Relaxed structures: P63/mmc Ru(10-10) on P-4m2 Ga2AsP(001) [zincblende (100)]

8 cells of Ru(10-10) on 6 of Ga2AsP(001), with [1-210] along [110]; the film is strained by +2.5% and −2.8% in the plane and +0.2% along its normal. The learned potential PET-MAD placed the film on the substrate, for up to three pairs of terminations. DFT then relaxed up to 6 Å on each side of the interface, with the rest of the substrate held and the rest of the film rigid, and the same atoms of each slab alone.

The interface (As24Ga48P24Ru80), relaxed in r2SCAN+rVV10:
176
Lattice="3.9122 3.9122 0 -11.7367 11.7367 0 0 0 44.8" pbc="T T F"
Ga -1.956 3.915 6.639
Ga -5.868 7.827 6.639
Ga -9.781 11.739 6.639
As 0.32 3.918 6.752
As 3.59 3.916 6.758
As -3.592 7.83 6.752
As -0.322 7.828 6.758
As -7.504 11.743 6.752
As -4.234 11.741 6.758
Ga -0.001 1.961 8.281
Ga -3.913 5.873 8.281
Ga 0.001 5.872 8.284
Ga -7.826 9.785 8.281
Ga -3.911 9.784 8.284
Ga -7.823 13.697 8.284
P -1.954 1.963 9.658
P -5.866 5.875 9.658
P -1.957 5.862 9.658
P -9.778 9.788 9.658
P -5.869 9.774 9.658
P -9.781 13.686 9.658
Ga -1.956 3.912 10.989
Ga 1.956 3.912 10.989
Ga -5.868 7.824 10.989
Ga -1.956 7.824 10.989
Ga -9.781 11.737 10.989
Ga -5.868 11.737 10.989
As 0 0 12.428
As -3.912 3.912 12.428
As 0 3.912 12.428
As -7.824 7.824 12.428
As -3.912 7.825 12.428
As -7.824 11.737 12.428
Ga 0 1.956 13.867
Ga -3.912 5.868 13.867
Ga 0 5.868 13.867
Ga -7.825 9.781 13.867
Ga -3.912 9.781 13.867
Ga -7.824 13.693 13.867
P -1.956 1.956 15.208
P 1.956 1.956 15.208
P -5.868 5.868 15.208
P -1.956 5.868 15.208
P -9.781 9.781 15.208
P -5.868 9.781 15.208
Ga -1.956 3.912 16.55
Ga 1.956 3.912 16.55
Ga -5.868 7.824 16.55
Ga -1.956 7.824 16.55
Ga -9.781 11.737 16.55
Ga -5.868 11.737 16.55
As 0 0 17.989
As -3.912 3.912 17.989
As 0 3.912 17.989
As -7.824 7.824 17.989
As -3.912 7.825 17.989
As -7.824 11.737 17.989
Ga 0 1.956 19.428
Ga -3.912 5.868 19.428
Ga 0 5.868 19.428
Ga -7.825 9.781 19.428
Ga -3.912 9.781 19.428
Ga -7.824 13.693 19.428
P -1.956 1.956 20.769
P 1.956 1.956 20.769
P -5.868 5.868 20.769
P -1.956 5.868 20.769
P -9.781 9.781 20.769
P -5.868 9.781 20.769
Ga 1.932 3.906 22.093
Ga -5.88 7.799 22.084
Ga -1.931 7.83 22.092
Ga -5.868 11.737 22.105
Ga -9.768 11.762 22.084
Ga -1.955 3.912 22.173
As -0.012 0.137 23.455
As -3.9 7.685 23.454
As -3.909 11.669 23.547
As -7.827 11.802 23.547
As 0.034 3.868 23.644
As -3.946 3.954 23.644
Ga -3.948 9.617 24.867
Ga -7.824 9.779 24.894
Ga -7.787 13.853 24.868
Ga 0 5.867 25.004
Ga -0.264 1.933 25.159
Ga -3.648 5.888 25.159
P -5.91 9.534 26.219
P -9.737 10.021 26.219
P -1.679 5.698 26.653
P 1.677 6.033 26.654
Ga 2.674 2.885 26.757
Ga -2.675 8.846 26.757
Ga -5.871 11.733 26.841
P 0.968 0.994 27.05
P -4.88 6.824 27.05
Ru -0.499 2.463 28.231
Ru -3.414 5.355 28.232
Ru -6.367 8.32 28.153
Ru -4.422 10.274 28.237
Ru -9.282 11.235 28.153
Ru -7.316 13.194 28.238
Ru 1.467 4.412 28.252
Ru -1.467 7.319 28.252
Ru -2.941 2.942 28.954
Ru -0.972 4.876 28.954
Ru -5.868 5.881 29.026
Ru -3.919 7.82 28.984
Ru -8.747 8.822 29.027
Ru -6.903 10.733 29.028
Ru -11.73 11.735 28.984
Ru -9.782 13.674 29.026
Ru 2.44 5.375 30.522
Ru -2.441 6.355 30.522
Ru -5.382 9.283 30.518
Ru -10.268 10.272 30.518
Ru 0.48 3.412 30.555
Ru -4.393 4.406 30.555
Ru -3.421 11.234 30.557
Ru -8.317 12.233 30.557
Ru 2.936 2.937 31.308
Ru -1.957 3.909 31.283
Ru -0.001 5.865 31.263
Ru -4.877 6.857 31.308
Ru -2.937 8.793 31.308
Ru -7.825 9.777 31.316
Ru -5.869 11.733 31.276
Ru -10.773 12.697 31.308
Ru -0.494 2.444 32.878
Ru 1.461 4.407 32.874
Ru -3.418 5.374 32.878
Ru -1.462 7.324 32.874
Ru -6.355 8.315 32.883
Ru -4.41 10.265 32.867
Ru -9.295 11.24 32.883
Ru -7.327 13.202 32.867
Ru -0.978 4.887 33.638
Ru 0.978 6.843 33.638
Ru -3.913 7.822 33.638
Ru -1.956 9.778 33.638
Ru -6.847 10.756 33.638
Ru -4.891 12.712 33.638
Ru -9.781 13.69 33.638
Ru -7.825 15.646 33.638
Ru 0.488 3.419 35.224
Ru 2.444 5.375 35.224
Ru -2.446 6.353 35.224
Ru -0.49 8.309 35.224
Ru -5.38 9.287 35.224
Ru -3.424 11.244 35.224
Ru -8.314 12.222 35.224
Ru -6.358 14.178 35.224
Ru -1.956 3.907 35.988
Ru 0 5.863 35.988
Ru -4.89 6.841 35.988
Ru -2.934 8.797 35.988
Ru -7.824 9.775 35.988
Ru -5.868 11.732 35.988
Ru -10.759 12.71 35.988
Ru -8.802 14.666 35.988
Ru -0.488 2.44 37.526
Ru 1.468 4.396 37.526
Ru -3.423 5.375 37.526
Ru -1.466 7.331 37.526
Ru -6.357 8.309 37.526
Ru -4.401 10.265 37.526
Ru -9.291 11.243 37.526
Ru -7.335 13.199 37.526
Ru -0.978 4.888 38.194
Ru 0.979 6.844 38.194
Ru -3.912 7.822 38.194
Ru -1.956 9.778 38.194
Ru -6.846 10.757 38.194
Ru -4.89 12.713 38.194
Ru -9.78 13.691 38.194
Ru -7.824 15.647 38.194

The strained slab of P63/mmc Ru(10-10) alone (Ru80), relaxed in r2SCAN+rVV10:
80
Lattice="3.9122 3.9122 0 -11.7367 11.7367 0 0 0 23.04" pbc="T T F"
Ru -0.49 2.441 6.524
Ru 1.466 4.397 6.524
Ru -3.424 5.376 6.524
Ru -1.468 7.332 6.524
Ru -6.358 8.31 6.524
Ru -4.402 10.266 6.524
Ru -9.293 11.244 6.524
Ru -7.336 13.2 6.524
Ru -0.979 4.886 7.249
Ru 0.977 6.842 7.249
Ru -3.913 7.821 7.249
Ru -1.957 9.777 7.249
Ru -6.847 10.755 7.249
Ru -4.891 12.711 7.249
Ru -9.782 13.689 7.249
Ru -7.825 15.645 7.249
Ru 0.488 3.419 8.784
Ru 2.444 5.375 8.784
Ru -2.446 6.353 8.784
Ru -0.49 8.309 8.784
Ru -5.38 9.287 8.784
Ru -3.424 11.244 8.784
Ru -8.315 12.222 8.784
Ru -6.358 14.178 8.784
Ru -1.957 3.908 9.55
Ru -0.001 5.864 9.55
Ru -4.891 6.842 9.55
Ru -2.935 8.799 9.55
Ru -7.826 9.777 9.55
Ru -5.869 11.733 9.55
Ru -10.76 12.711 9.55
Ru -8.804 14.667 9.55
Ru -0.49 2.441 11.134
Ru 1.466 4.397 11.134
Ru -3.424 5.376 11.134
Ru -1.468 7.332 11.134
Ru -6.358 8.31 11.134
Ru -4.402 10.266 11.134
Ru -9.292 11.244 11.134
Ru -7.336 13.2 11.134
Ru -0.979 4.887 11.896
Ru 0.977 6.843 11.896
Ru -3.913 7.821 11.896
Ru -1.957 9.777 11.896
Ru -6.847 10.755 11.896
Ru -4.891 12.711 11.896
Ru -9.781 13.689 11.896
Ru -7.825 15.645 11.896
Ru 0.488 3.418 13.482
Ru 2.444 5.375 13.482
Ru -2.446 6.353 13.482
Ru -0.49 8.309 13.482
Ru -5.38 9.287 13.482
Ru -3.424 11.243 13.482
Ru -8.315 12.221 13.482
Ru -6.359 14.177 13.482
Ru -1.957 3.906 14.246
Ru 0 5.862 14.246
Ru -4.891 6.841 14.246
Ru -2.935 8.797 14.246
Ru -7.825 9.775 14.246
Ru -5.869 11.731 14.246
Ru -10.759 12.709 14.246
Ru -8.803 14.665 14.246
Ru -0.489 2.44 15.784
Ru 1.467 4.396 15.784
Ru -3.423 5.374 15.784
Ru -1.467 7.33 15.784
Ru -6.357 8.308 15.784
Ru -4.401 10.264 15.784
Ru -9.291 11.242 15.784
Ru -7.335 13.198 15.784
Ru -0.978 4.887 16.452
Ru 0.978 6.843 16.452
Ru -3.912 7.822 16.452
Ru -1.956 9.778 16.452
Ru -6.846 10.756 16.452
Ru -4.89 12.712 16.452
Ru -9.78 13.69 16.452
Ru -7.824 15.646 16.452

The interface (As24Ga48P24Ru80), relaxed in r2SCAN+rVV10:
176
Lattice="3.9122 3.9122 0 -11.7367 11.7367 0 0 0 44.8" pbc="T T F"
Ga -0.003 5.868 6.568
Ga -3.915 9.78 6.568
Ga -7.827 13.693 6.568
P -1.734 1.958 6.682
P 1.727 1.96 6.684
P -5.646 5.87 6.682
P -2.185 5.872 6.684
P -9.558 9.783 6.682
P -6.097 9.784 6.684
Ga -1.958 3.914 8.111
Ga 1.952 3.914 8.113
Ga -5.87 7.826 8.111
Ga -1.961 7.826 8.113
Ga -9.782 11.738 8.111
Ga -5.873 11.738 8.113
As -0.003 0.003 9.573
As -3.915 3.915 9.573
As -0.002 3.91 9.575
As -7.828 7.827 9.573
As -3.914 7.822 9.575
As -7.827 11.735 9.575
Ga 0 1.956 10.998
Ga -3.912 5.868 10.998
Ga 0 5.868 10.998
Ga -7.825 9.781 10.998
Ga -3.912 9.781 10.998
Ga -7.824 13.693 10.998
P -1.956 1.956 12.34
P 1.956 1.956 12.34
P -5.868 5.868 12.34
P -1.956 5.868 12.34
P -9.781 9.781 12.34
P -5.868 9.781 12.34
Ga -1.956 3.912 13.681
Ga 1.956 3.912 13.681
Ga -5.868 7.824 13.681
Ga -1.956 7.824 13.681
Ga -9.781 11.737 13.681
Ga -5.868 11.737 13.681
As 0 0 15.12
As -3.912 3.912 15.12
As 0 3.912 15.12
As -7.824 7.824 15.12
As -3.912 7.825 15.12
As -7.824 11.737 15.12
Ga 0 1.956 16.559
Ga -3.912 5.868 16.559
Ga 0 5.868 16.559
Ga -7.825 9.781 16.559
Ga -3.912 9.781 16.559
Ga -7.824 13.693 16.559
P -1.956 1.956 17.901
P 1.956 1.956 17.901
P -5.868 5.868 17.901
P -1.956 5.868 17.901
P -9.781 9.781 17.901
P -5.868 9.781 17.901
Ga -1.956 3.912 19.242
Ga 1.956 3.912 19.242
Ga -5.868 7.824 19.242
Ga -1.956 7.824 19.242
Ga -9.781 11.737 19.242
Ga -5.868 11.737 19.242
As 0 0 20.681
As -3.912 3.912 20.681
As 0 3.912 20.681
As -7.824 7.824 20.681
As -3.912 7.825 20.681
As -7.824 11.737 20.681
Ga -0.036 1.952 22.093
Ga -3.874 5.872 22.093
Ga -7.824 9.78 22.134
Ga -3.94 9.765 22.091
Ga -7.795 13.708 22.091
Ga 0.001 5.868 22.167
P 1.951 2.002 23.328
P -1.949 9.732 23.327
P -1.926 1.926 23.544
P -1.983 5.896 23.544
P -5.857 9.697 23.488
P -9.79 9.861 23.488
Ga -5.866 11.735 24.692
Ga 1.7 3.818 24.823
Ga -1.953 3.911 24.849
Ga -5.781 7.657 24.781
Ga -1.695 7.916 24.823
Ga -9.863 11.9 24.779
As -3.953 11.452 26.141
As -7.779 12.016 26.141
As -3.746 3.76 26.497
As -0.16 4.058 26.497
Ga 0.808 0.97 26.818
Ga -4.712 6.848 26.817
Ga -7.817 9.778 26.937
As 2.913 3.014 26.958
As -2.905 8.716 26.959
Ru -0.482 2.47 28.323
Ru -3.421 5.348 28.323
Ru -6.373 8.31 28.34
Ru -4.404 10.261 28.258
Ru -9.265 11.245 28.338
Ru -7.323 13.206 28.258
Ru 1.431 4.436 28.36
Ru -1.421 7.295 28.361
Ru -2.894 2.933 29.083
Ru -1.009 4.885 29.083
Ru -3.908 7.816 29.115
Ru -1.954 9.771 29.071
Ru -6.791 10.783 29.111
Ru -11.731 11.738 29.115
Ru -4.935 12.685 29.111
Ru -9.772 13.696 29.07
Ru 0.486 3.416 30.612
Ru -4.388 4.402 30.612
Ru -5.373 9.28 30.623
Ru -10.265 10.274 30.623
Ru -3.426 11.231 30.601
Ru -8.301 12.235 30.601
Ru -1.454 1.467 30.651
Ru -2.448 6.35 30.651
Ru -1.951 3.908 31.367
Ru 0.005 5.865 31.369
Ru -4.891 6.839 31.384
Ru -2.923 8.803 31.385
Ru -7.819 9.777 31.358
Ru -5.864 11.733 31.402
Ru -10.748 12.715 31.384
Ru -8.803 14.663 31.385
Ru -0.482 2.45 32.966
Ru 1.468 4.397 32.965
Ru -3.42 5.368 32.966
Ru -1.457 7.333 32.965
Ru -6.362 8.308 32.956
Ru -4.392 10.27 32.97
Ru -9.277 11.246 32.956
Ru -7.334 13.196 32.97
Ru -2.929 2.931 33.727
Ru -0.973 4.887 33.727
Ru -5.863 5.865 33.727
Ru -3.907 7.821 33.727
Ru -8.797 8.799 33.727
Ru -6.841 10.755 33.727
Ru -11.731 11.734 33.727
Ru -9.775 13.69 33.727
Ru -1.462 1.463 35.313
Ru 0.494 3.419 35.313
Ru -4.396 4.397 35.313
Ru -2.44 6.353 35.313
Ru -7.33 7.331 35.313
Ru -5.374 9.287 35.313
Ru -10.265 10.265 35.313
Ru -8.309 12.222 35.313
Ru -1.95 3.907 36.077
Ru 0.006 5.863 36.077
Ru -4.885 6.841 36.077
Ru -2.928 8.797 36.077
Ru -7.819 9.775 36.077
Ru -5.863 11.731 36.077
Ru -10.753 12.709 36.077
Ru -8.797 14.665 36.077
Ru -0.483 2.44 37.615
Ru 1.473 4.396 37.615
Ru -3.417 5.374 37.615
Ru -1.461 7.33 37.615
Ru -6.351 8.309 37.615
Ru -4.395 10.265 37.615
Ru -9.285 11.243 37.615
Ru -7.329 13.199 37.615
Ru -2.928 2.932 38.283
Ru -0.972 4.888 38.283
Ru -5.862 5.866 38.283
Ru -3.906 7.822 38.283
Ru -8.796 8.8 38.283
Ru -6.84 10.756 38.283
Ru -11.73 11.734 38.283
Ru -9.774 13.69 38.283
